Relaxed structures: Pnma Ca2Sn(100) on Fm-3m SrSe(100)

2 cells of Ca2Sn(100) on 5 of SrSe(100), with [010] along [01-3]; the film is strained by +3.7% and −1.9% in the plane and −0.9% along its normal. The learned potential PET-MAD placed the film on the substrate, for up to three pairs of terminations. DFT then relaxed up to 6 Å on each side of the interface, with the rest of the substrate held and the rest of the film rigid, and the same atoms of each slab alone.

The interface (48 Ca, 30 Se, 24 Sn and 30 Sr atoms), relaxed in r2SCAN+rVV10:
132
Lattice="4.4203 8.8405 0 -8.8405 4.4203 0 0 0 53.76" pbc="T T F"
Se 0.001 0.004 6.59
Se -4.42 4.425 6.59
Se 0.001 4.425 6.59
Se -4.42 8.845 6.59
Se 0.001 8.845 6.59
Sr -2.209 2.214 6.672
Sr -6.629 6.634 6.672
Sr -2.209 6.634 6.672
Sr 2.212 6.634 6.672
Sr -2.209 11.054 6.672
Se -2.21 2.214 9.735
Sr -8.835 4.425 9.71
Sr -4.415 4.425 9.71
Sr 0.005 4.425 9.71
Se -6.63 6.634 9.735
Se -2.21 6.634 9.735
Se 2.211 6.634 9.735
Sr -4.415 8.845 9.71
Sr 0.005 8.845 9.71
Se -2.21 11.054 9.735
Se 0 0 12.845
Sr -2.21 2.21 12.845
Se -4.42 4.42 12.845
Se 0 4.42 12.845
Sr -6.63 6.63 12.845
Sr -2.21 6.63 12.845
Sr 2.21 6.63 12.845
Se -4.42 8.841 12.845
Se 0 8.841 12.845
Sr -2.21 11.051 12.845
Sr 0 0 15.971
Se -2.21 2.21 15.971
Sr -4.42 4.42 15.971
Sr 0 4.42 15.971
Se -6.63 6.63 15.971
Se -2.21 6.63 15.971
Se 2.21 6.63 15.971
Sr -4.42 8.841 15.971
Sr 0 8.841 15.971
Se -2.21 11.051 15.971
Se -8.809 4.412 19.041
Sr -6.641 6.673 19.044
Sr -2.229 2.209 19.076
Se -4.46 4.422 19.111
Se -0.02 4.449 19.127
Sr -2.225 6.629 19.113
Sr 2.2 6.633 19.087
Se -4.423 8.845 19.076
Se -0.006 8.808 19.147
Sr -2.192 11.006 19.092
Sr -8.759 4.568 22.029
Se -2.209 2.188 22.1
Se -6.654 6.731 22.119
Sr -4.495 4.276 22.197
Se 2.317 6.659 22.207
Sr -4.435 8.839 22.175
Sr -0.194 4.479 22.323
Se -2.35 6.615 22.288
Se -2.225 10.951 22.265
Sr 0.142 8.792 22.409
Ca 3.395 7.218 24.829
Ca -7.038 7.238 24.906
Ca -3.152 6.258 25.089
Ca -1.918 10.35 25.186
Sn -1.07 4.246 26.045
Sn -6.861 4.416 26.078
Sn 0.747 8.821 26.115
Sn -4.596 8.876 26.104
Ca -0.863 1.327 26.871
Ca 1.323 5.842 27.028
Ca -4.162 3.192 27.664
Ca -1.912 7.661 28.005
Ca -6.265 6.88 28.353
Ca -4.002 11.337 28.372
Ca -0.867 4.184 29.297
Ca 1.363 8.673 29.348
Sn -0.315 1.19 30.135
Sn -3.63 5.608 30.097
Sn 1.895 5.61 30.135
Sn -1.419 10.028 30.097
Ca -6.36 4.214 30.834
Ca -4.15 8.634 30.834
Ca -2.963 2.529 31.882
Ca -0.753 6.95 31.882
Ca 1.408 3.082 32.269
Ca 3.618 7.503 32.269
Ca -4.031 5.816 33.315
Ca -1.821 10.236 33.315
Sn -6.761 4.418 34.049
Sn -1.236 4.418 34.017
Sn -4.551 8.838 34.049
Sn 0.974 8.839 34.017
Ca -0.716 1.395 34.749
Ca 1.495 5.815 34.749
Ca -4.117 3.084 35.798
Ca -1.907 7.505 35.798
Ca -6.279 6.949 36.185
Ca -4.069 11.37 36.185
Ca -0.834 4.214 37.229
Ca 1.376 8.634 37.229
Sn -3.63 5.608 37.933
Sn -1.419 10.028 37.933
Sn -0.315 1.19 37.971
Sn 1.895 5.61 37.971
Ca -6.36 4.214 38.67
Ca -4.15 8.634 38.67
Ca -2.963 2.529 39.718
Ca -0.753 6.95 39.718
Ca 1.408 3.082 40.105
Ca 3.618 7.503 40.105
Ca -4.031 5.816 41.151
Ca -1.821 10.236 41.151
Sn -6.761 4.418 41.884
Sn -1.236 4.418 41.852
Sn -4.551 8.838 41.884
Sn 0.974 8.839 41.852
Ca -0.706 1.388 42.558
Ca 1.505 5.808 42.558
Ca -4.084 3.084 43.636
Ca -1.874 7.504 43.636
Ca -6.269 6.936 44.107
Ca -4.059 11.357 44.107
Ca -0.67 4.134 44.983
Ca 1.54 8.554 44.983
Sn -0.237 1.154 45.734
Sn 1.973 5.574 45.734
Sn -3.476 5.537 46.034
Sn -1.266 9.958 46.034
Ca -6.387 4.229 46.67
Ca -4.177 8.65 46.67
Ca -2.945 2.507 47.212
Ca -0.734 6.927 47.212

The strained slab of Pnma Ca2Sn(100) alone (48 Ca and 24 Sn atoms), relaxed in r2SCAN+rVV10:
72
Lattice="4.4203 8.8405 0 -8.8405 4.4203 0 0 0 35.84" pbc="T T F"
Ca 1.369 3.1 6.701
Ca 3.574 7.528 6.708
Ca -4.023 5.793 7.23
Ca -1.816 10.209 7.233
Sn -6.927 4.485 7.872
Sn -4.722 8.91 7.868
Sn -1.334 4.455 8.181
Sn 0.873 8.874 8.181
Ca -0.9 1.475 8.923
Ca 1.31 5.894 8.926
Ca -4.14 3.095 9.798
Ca -1.929 7.509 9.804
Ca -6.322 6.949 10.275
Ca -4.111 11.365 10.276
Ca -0.855 4.214 11.357
Ca 1.355 8.636 11.354
Sn -3.642 5.604 12.025
Sn -1.431 10.024 12.025
Sn -0.327 1.185 12.063
Sn 1.883 5.605 12.063
Ca -6.372 4.21 12.762
Ca -4.162 8.63 12.762
Ca -2.975 2.525 13.81
Ca -0.765 6.945 13.81
Ca 1.396 3.078 14.197
Ca 3.606 7.498 14.197
Ca -4.043 5.811 15.243
Ca -1.833 10.231 15.243
Sn -1.248 4.414 15.944
Sn 0.962 8.834 15.944
Sn -6.773 4.413 15.976
Sn -4.563 8.834 15.976
Ca -0.728 1.39 16.677
Ca 1.483 5.81 16.677
Ca -4.129 3.08 17.726
Ca -1.919 7.5 17.726
Ca -6.291 6.945 18.113
Ca -4.081 11.365 18.113
Ca -0.846 4.209 19.157
Ca 1.364 8.63 19.157
Sn -0.327 1.185 19.898
Sn -3.642 5.604 19.861
Sn 1.883 5.605 19.898
Sn -1.431 10.024 19.861
Ca -6.372 4.21 20.598
Ca -4.162 8.63 20.598
Ca -2.975 2.525 21.645
Ca -0.765 6.945 21.645
Ca 1.396 3.078 22.032
Ca 3.606 7.498 22.032
Ca -4.043 5.811 23.079
Ca -1.833 10.231 23.079
Sn -6.773 4.413 23.812
Sn -1.248 4.414 23.78
Sn -4.563 8.834 23.812
Sn 0.962 8.834 23.78
Ca -0.718 1.383 24.486
Ca 1.493 5.803 24.486
Ca -4.096 3.079 25.564
Ca -1.886 7.499 25.564
Ca -6.281 6.932 26.035
Ca -4.071 11.352 26.035
Ca -0.682 4.129 26.911
Ca 1.528 8.549 26.911
Sn -0.249 1.149 27.662
Sn 1.961 5.569 27.662
Sn -3.488 5.533 27.962
Sn -1.278 9.953 27.962
Ca -6.399 4.225 28.598
Ca -4.189 8.645 28.598
Ca -2.957 2.502 29.139
Ca -0.746 6.923 29.139
